Relaxed structures: NiAl(110) on ZrN(001) (rock salt structure)

The metal film is strained to fit the substrate, and the learned potential PET-MAD placed it. DFT then relaxed the substrate's upper half and the film's two nearest planes, with the rest of the film rigid.

The substrate's slab alone (36 N and 36 Zr atoms), relaxed in r2SCAN+rVV10:
72
Lattice="3.2365 6.4731 0 -12.9461 3.2365 0 0 0 26.7403" pbc="T T F"
N 0 0 5.5
N -9.709 3.236 5.5
N -6.473 3.236 5.5
N -3.236 3.236 5.5
N 0 3.236 5.5
N -9.709 6.473 5.5
N -6.473 6.473 5.5
N -3.236 6.473 5.5
N 0 6.473 5.5
Zr -4.855 1.618 5.649
Zr -1.618 1.618 5.649
Zr -11.328 4.855 5.649
Zr -8.092 4.854 5.649
Zr -4.855 4.854 5.649
Zr -1.618 4.854 5.649
Zr 1.618 4.855 5.649
Zr -8.091 8.091 5.649
Zr -4.855 8.091 5.649
Zr 0 0 7.828
N -4.855 1.618 7.828
N -1.618 1.618 7.828
Zr -9.71 3.236 7.828
Zr -6.473 3.236 7.828
Zr -3.237 3.237 7.828
Zr 0 3.237 7.828
N -11.328 4.855 7.828
N -8.091 4.855 7.828
N -4.855 4.855 7.828
N -1.618 4.855 7.828
N 1.618 4.855 7.828
Zr -9.71 6.473 7.828
Zr -6.473 6.473 7.828
Zr -3.236 6.473 7.828
Zr 0 6.473 7.828
N -8.091 8.091 7.828
N -4.855 8.091 7.828
Zr -4.855 1.618 10.107
Zr -1.619 1.618 10.107
N -9.71 3.236 10.149
N -6.474 3.236 10.149
N -3.237 3.236 10.149
N -0.001 3.236 10.149
Zr -11.328 4.854 10.107
Zr -8.092 4.854 10.107
Zr -4.855 4.854 10.107
Zr -1.619 4.854 10.107
Zr 1.618 4.854 10.107
N -9.71 6.472 10.149
N -6.474 6.472 10.149
N -3.237 6.472 10.149
N -0.001 6.472 10.149
N 3.236 6.472 10.149
Zr -8.092 8.091 10.107
Zr -4.855 8.091 10.107
Zr -9.71 3.235 12.31
Zr -6.474 3.235 12.31
Zr -3.237 3.235 12.31
Zr -0.001 3.235 12.31
Zr -9.71 6.472 12.31
Zr -6.474 6.472 12.31
Zr -3.237 6.472 12.31
Zr -0.001 6.472 12.31
Zr 3.236 6.472 12.31
N -4.856 1.617 12.454
N -1.619 1.617 12.454
N -11.329 4.854 12.454
N -8.092 4.854 12.454
N -4.856 4.854 12.454
N -1.619 4.854 12.454
N 1.617 4.854 12.454
N -8.092 8.09 12.454
N -4.856 8.09 12.454

The strained film alone (32 Al and 32 Ni atoms), relaxed in r2SCAN+rVV10:
64
Lattice="3.2365 6.4731 0 -12.9461 3.2365 0 0 0 26.7403" pbc="T T F"
Al -7.297 2.367 14.694
Al -3.251 3.176 14.694
Al 0.795 3.985 14.694
Al -11.747 4.389 14.694
Al -7.701 5.198 14.694
Al -3.656 6.008 14.694
Al 0.39 6.817 14.694
Al -8.106 8.03 14.694
Ni -5.072 1.355 14.868
Ni -1.026 2.164 14.867
Ni -9.522 3.378 14.867
Ni -5.476 4.187 14.867
Ni -1.43 4.996 14.867
Ni 2.615 5.805 14.868
Ni -9.926 6.21 14.867
Ni -5.881 7.019 14.868
Al -0.824 0.748 16.772
Ni -3.049 1.76 16.795
Ni 0.996 2.569 16.795
Al -5.274 2.771 16.772
Ni -11.545 2.973 16.795
Al -1.229 3.58 16.772
Ni -7.5 3.782 16.795
Ni -3.454 4.592 16.795
Al -9.725 4.794 16.772
Ni 0.592 5.401 16.795
Al -5.679 5.603 16.772
Al -1.633 6.412 16.772
Ni -7.904 6.614 16.795
Ni -3.858 7.424 16.795
Al -10.129 7.626 16.772
Al -6.083 8.435 16.772
Ni -5.072 1.355 18.785
Ni -1.027 2.164 18.785
Al -7.297 2.367 18.785
Al -3.252 3.176 18.785
Ni -9.522 3.378 18.785
Al 0.794 3.985 18.785
Ni -5.477 4.187 18.785
Al -11.748 4.389 18.785
Ni -1.431 4.996 18.785
Al -7.702 5.199 18.785
Ni 2.615 5.805 18.785
Al -3.656 6.008 18.785
Ni -9.927 6.21 18.785
Al 0.389 6.817 18.785
Ni -5.881 7.019 18.785
Al -8.107 8.03 18.785
Al -0.824 0.748 20.805
Ni -3.049 1.76 20.805
Ni 0.996 2.569 20.805
Al -5.275 2.771 20.805
Ni -11.545 2.973 20.805
Al -1.229 3.58 20.805
Ni -7.5 3.783 20.805
Ni -3.454 4.592 20.805
Al -9.725 4.794 20.805
Ni 0.592 5.401 20.805
Al -5.679 5.603 20.805
Al -1.633 6.412 20.805
Ni -7.904 6.614 20.805
Ni -3.859 7.424 20.805
Al -10.129 7.626 20.805
Al -6.084 8.435 20.805
